Relaxed surfaces of Ti2Mo2C3 (C2/m)

Miller indices refer to the conventional cell with roughly a = 10.1 Å, b = 3.1 Å, c = 5.3 Å, beta = 101.5°. A slab's termination, or an adsorbate's site, needn't be the most stable one. Unless it was free, the lattice is the bulk crystal's, which may come from another functional.

A (31-1) slab with O added as an adsorbate (C12Mo8OTi8), relaxed in RPBE with the first 14 atoms held:
29
Lattice="6.1365 0 0 2.9469 6.066 0 0 0 21.4104" pbc="T T F"
C 0.018 0.001 6.064
C 3.003 2.974 6.107
C 6.076 3.065 6.092
Ti 4.61 1.541 6.269
Mo 1.375 1.587 6.313
Ti 4.48 4.511 6.271
Mo 7.73 4.451 6.346
Mo 6.051 3.068 8.271
Ti 0.032 0.011 8.396
C 4.602 1.523 8.356
Ti 3.045 3.037 8.413
C 4.532 4.545 8.353
C 7.631 4.56 8.38
Mo 6.083 6.05 8.446
Mo 4.529 4.588 10.442
C 0.024 0.009 10.54
Ti 4.61 1.531 10.498
Ti 7.627 4.554 10.51
C 3.124 0.032 10.556
Mo 1.598 1.511 10.642
C 3.063 3.053 10.565
Mo 6.049 0.136 12.574
Mo 6.258 3.026 12.607
Ti 3.109 3.059 12.633
Ti 6.052 6.052 12.625
C 4.648 1.542 12.796
C 1.563 1.551 12.815
C 7.641 4.577 12.804
O 4.602 4.55 12.983
